Relaxed surfaces of Bi4O7 (P-1)

Miller indices refer to the conventional cell with roughly a = 6.7 Å, b = 7.0 Å, c = 7.8 Å, alpha = 72.6°, beta = 88.8°, gamma = 76.9°. A slab's termination, or an adsorbate's site, needn't be the most stable one. Unless it was free, the lattice is the bulk crystal's, which may come from another functional.

A (-112) slab (48 Bi and 84 O atoms), relaxed in r2SCAN+rVV10 with the first 44 atoms held:
132
Lattice="10.0421 0 0 -1.3919 10.5669 0 0 0 32.3283" pbc="T T F"
O 9.6 0.232 13.52
O 7.176 2.068 13.459
O 5.258 9.736 13.523
O 8.149 6.433 13.728
O 0.483 4.591 14.117
O 1.135 7.572 14.087
O 3.633 1.44 14.203
Bi -0.813 8.478 14.474
Bi 7.813 0.519 14.607
Bi 1.412 1.637 14.617
Bi 8.44 4.461 14.566
Bi 2.096 5.802 14.607
Bi 5.795 7.144 14.648
Bi 2.781 9.968 14.597
Bi 5.006 3.127 14.74
O 0.56 10.164 15.011
O 3.057 4.033 15.127
O 3.71 7.014 15.098
O 6.086 5.172 15.486
O 6.026 0.806 15.694
O 8.977 1.869 15.691
O 7.059 9.537 15.756
O 8.746 4.971 16.638
O 1.654 6.034 16.634
O -0.77 7.87 16.573
O 1.595 1.669 16.842
O 4.623 2.808 17.201
O 2.579 10.393 17.231
O 5.729 7.243 17.317
Bi 2.675 3.714 17.589
Bi 5.584 1.038 17.721
Bi 6.269 5.204 17.712
Bi -0.132 6.321 17.721
Bi 3.508 7.439 17.731
Bi 0.494 10.263 17.68
Bi 9.283 2.38 17.763
Bi 7.102 8.929 17.854
O 4.048 5.4 18.126
O 7.198 2.25 18.212
O 5.154 9.835 18.241
O 9.574 0.407 18.601
O 8.123 6.609 18.809
O 1.031 7.671 18.805
O 0.505 4.773 18.87
O 1.325 1.144 7.316
O -0.413 8.471 7.297
O 2.618 9.816 7.261
O 5.641 6.723 7.641
O 2.381 5.527 7.905
O 8.084 3.739 8.037
O 7.846 0.44 8.066
Bi 3.588 7.375 8.079
Bi 0.745 10.003 8.096
O 5.039 3.71 8.158
Bi 2.83 3.554 8.327
Bi 6.571 5.039 8.339
Bi 0.076 6.555 8.309
Bi 5.48 0.547 8.429
Bi 9.488 1.961 8.357
Bi 7.055 9.046 8.571
O 4.794 9.143 8.979
O 8.053 6.535 9.068
O 0.733 3.54 9.32
O 1.253 8.159 9.296
O -1.04 10.333 9.386
O 3.364 0.517 9.54
O 3.712 6.871 10.207
O 6.218 5.096 10.422
O 3.157 3.879 10.455
O 5.899 0.669 10.713
O 9.023 1.72 10.765
O 0.22 6.077 10.778
O 6.951 9.311 10.84
Bi 7.098 2.685 11.387
Bi 0.726 4.004 11.391
Bi 4.347 5.3 11.436
Bi 7.969 6.409 11.436
Bi 4.793 9.183 11.436
Bi 8.627 10.537 11.44
Bi 3.674 1.309 11.522
Bi 1.485 7.766 11.507
O 8.526 4.321 11.865
O -0.494 8.708 11.914
O 1.546 1.211 11.977
O 2.539 9.894 12.378
O 2.569 5.634 12.543
O 5.439 6.698 12.541
O 5.092 3.74 12.593
O 2.589 3.101 19.735
O 2.242 0.143 19.788
O 5.112 1.206 19.786
O 3.75 7.513 19.951
O 6.134 5.629 20.351
O 6.783 8.7 20.414
O 9.197 2.52 20.463
Bi 4.007 5.531 20.806
Bi 4.804 9.641 20.821
Bi 9.754 0.432 20.893
Bi 3.334 1.541 20.892
Bi 6.955 2.837 20.937
Bi 0.583 4.156 20.941
Bi 7.704 6.871 20.889
Bi 1.496 8.224 20.892
O -0.662 8.096 21.489
O 7.461 0.764 21.55
O 8.7 5.12 21.564
O 1.781 6.172 21.616
O 1.463 1.745 21.907
O 4.524 2.961 21.873
O 2.577 10.537 22.121
O 4.317 6.323 22.789
O 7.329 7.074 22.943
O 6.947 3.3 23.009
O 5.035 9.248 23.032
O 9.67 0.305 23.261
O 1.495 8.264 23.349
Bi -0.767 8.361 23.757
Bi 2.201 6.293 23.9
Bi 7.604 0.285 24.019
Bi 1.109 1.801 23.99
Bi 4.851 3.287 24.002
Bi 8.235 4.879 23.971
O 2.642 3.131 24.17
Bi 5.544 7.404 24.232
Bi 2.701 10.033 24.25
O -0.403 3.102 24.291
O -0.165 6.401 24.263
O 5.3 1.314 24.423
O 2.04 0.117 24.687
O 6.356 5.697 25.013
O 6.702 8.936 25.031
O 3.671 7.591 25.067
